Relaxed surfaces of MoO3 (P213)

Miller indices refer to the conventional cell with roughly a = 10.5 Å. A slab's termination, or an adsorbate's site, needn't be the most stable one. Unless it was free, the lattice is the bulk crystal's, which may come from another functional.

A (110) slab (32 Mo and 96 O atoms), relaxed in r2SCAN:
128
Lattice="10.3297 0 0 0 14.6084 0 0 0 30.194" pbc="T T F"
O 5.964 11.015 6.718
O 5.53 3.586 6.979
O 0.064 1.396 7.975
O 10.294 5.853 7.995
Mo 6.886 10.983 8.118
O 7.739 2.195 8.232
Mo 6.629 3.616 8.249
O 7.691 5.096 8.212
O 7.981 9.511 8.198
O 7.933 12.429 8.23
Mo 9.379 1.579 9.283
Mo 9.346 5.381 9.286
O 9.661 3.63 9.425
O 8.666 14.49 9.419
O 2.192 7.373 9.503
O 8.475 7.299 9.571
O 5.889 10.983 9.615
O 2.303 14.488 9.622
O 9.512 10.981 9.701
O 5.776 3.62 9.817
Mo 8.817 8.992 9.92
Mo 8.979 12.673 10.026
O 0.174 1.293 10.671
O 0.102 6.038 10.689
O 0.059 8.672 10.708
O 0.072 13.287 10.885
O 7.866 2.253 11.041
O 7.87 4.928 10.988
Mo 1.51 7.245 11.018
O 7.648 9.468 11.088
Mo 1.661 0.011 11.161
O 7.705 12.397 11.153
Mo 6.908 3.594 11.571
Mo 6.024 11 11.68
O 2.611 6.043 11.826
O 2.596 1.353 11.924
O 2.415 8.697 11.942
O 4.86 9.708 11.877
O 5.161 2.347 12
O 5.254 5.14 11.985
O 5.004 12.374 11.985
O 2.538 13.301 12.063
O 3.197 3.794 13.142
Mo 4.059 5.671 13.102
Mo 3.924 2.169 13.206
O 0.553 7.236 13.213
O 4.309 7.407 13.233
O 6.83 10.87 13.223
O 0.518 0.093 13.268
O 7.003 3.663 13.346
Mo 3.386 9.328 13.376
O 3.024 11.031 13.356
O 4.358 0.08 13.451
Mo 3.744 13.061 13.637
O 2.355 1.463 14.6
O 4.934 2.457 14.641
O 5.016 5.109 14.64
O 2.455 5.99 14.55
O 2.285 8.692 14.602
O 4.909 9.583 14.566
O 4.961 12.262 14.641
Mo 1.09 7.041 14.839
O 2.407 13.403 14.768
Mo 1.061 0.324 14.88
Mo 6.226 10.632 15.314
Mo 6.255 3.915 15.355
O 7.571 12.162 15.426
O 10.074 1.373 15.628
O 7.45 2.264 15.592
O 7.62 4.966 15.644
O 10.181 5.847 15.554
O 10.099 8.499 15.553
O 7.52 9.493 15.594
O 10.126 13.302 15.553
Mo 8.908 12.503 16.557
O 9.523 10.876 16.743
Mo 8.551 1.628 16.818
O 1.838 7.293 16.848
O 8.189 14.534 16.838
O 5.683 10.863 16.926
O 1.665 0.087 16.971
O 9.474 3.55 16.961
O 5.718 3.72 16.981
Mo 9.089 8.788 16.988
Mo 9.223 5.285 17.092
O 8.362 7.162 17.052
O 7.703 12.263 18.131
O 0.089 5.817 18.209
O 10.326 8.609 18.194
O 10.169 13.191 18.209
O 10.025 1.248 18.317
O 7.58 2.26 18.252
O 7.761 9.603 18.27
O 7.776 4.913 18.368
Mo 0.859 14.565 18.514
Mo 1.743 7.363 18.623
Mo 6.826 10.946 19.033
O 2.54 13.168 19.041
O 2.484 1.488 19.106
Mo 6.675 3.711 19.176
O 2.705 6.028 19.206
O 2.701 8.703 19.153
O 5.237 12.277 19.309
O 5.224 2.285 19.486
O 5.267 4.918 19.505
O 5.338 9.664 19.523
Mo 3.814 12.892 20.168
Mo 3.652 1.965 20.274
O 0.611 7.337 20.377
O 4.348 14.583 20.493
O 3.31 3.658 20.623
O 7.468 11.077 20.572
O 0.724 14.581 20.579
O 7.357 3.583 20.691
O 4.496 7.326 20.769
O 3.502 11.075 20.775
Mo 4.181 5.575 20.908
Mo 4.214 9.377 20.911
Mo 1.464 7.341 21.945
O 2.816 1.445 21.996
O 2.526 5.86 21.982
O 2.574 8.762 21.962
O 2.768 13.136 21.964
Mo 1.721 14.581 22.076
O 5.129 5.103 22.199
O 5.229 9.56 22.219
O 0.365 7.37 23.215
O 0.799 14.55 23.476

A (100) slab (16 Mo and 48 O atoms), relaxed in r2SCAN:
64
Lattice="10.3297 0 0 0 10.3297 0 0 0 25.0738" pbc="T T F"
O 1.998 0.146 7.079
O 0.165 2.069 7.284
O 9.067 8.867 7.41
O 2.747 5.392 7.504
O 6.958 6.952 7.587
O 2.797 2.691 7.951
Mo 1.373 1.278 8.145
Mo 3.416 4.27 8.551
O 5.221 4.89 8.59
Mo 6.405 6.258 9.008
Mo 9.278 9.144 9.047
O 0.207 0.094 9.246
O 2.766 0.729 9.81
O 7.696 9.57 9.831
O 4.664 2.588 9.867
O 9.745 7.63 9.875
O 0.823 2.581 10.011
O 7.839 5.667 9.951
O 5.741 7.533 10
O 2.644 4.586 10.099
O 5.278 10.254 10.614
O 0.111 5.097 10.705
Mo 4.079 1.276 10.806
Mo 9.212 6.177 11.285
Mo 1.38 3.481 11.364
Mo 6.624 9.022 11.456
O 7.805 7.728 11.725
O 2.769 2.479 11.861
O 5.344 1.924 12.454
O 0.112 7.062 12.481
O 3.404 10.278 12.498
O 7.193 10.287 12.502
O 0.179 3.241 12.62
O 2.028 5.207 12.572
O 8.569 5.216 12.575
O 5.277 8.433 12.593
O 7.933 2.686 13.212
O 2.64 7.767 13.349
Mo 1.459 6.473 13.618
Mo 6.545 1.684 13.71
Mo 4.047 9.318 13.789
Mo 9.244 3.889 14.268
O 5.276 0.068 14.369
O 0.114 5.24 14.46
O 7.809 0.578 14.975
O 5.988 2.584 15.063
O 0.576 7.962 15.074
O 2.674 9.828 15.123
O 9.829 2.577 15.207
O 2.531 5.925 15.243
O 4.58 7.864 15.199
O 7.931 4.435 15.264
O 5.372 5.071 15.828
Mo 4.113 6.351 16.027
Mo 1.24 9.236 16.066
O 0.056 0.275 16.484
Mo 8.581 0.895 16.523
Mo 6.537 3.887 16.928
O 7.962 2.474 17.123
O 1.793 8.543 17.487
O 7.912 10.103 17.57
O 3.903 6.628 17.664
O 5.33 3.096 17.79
O 7.163 5.019 17.995
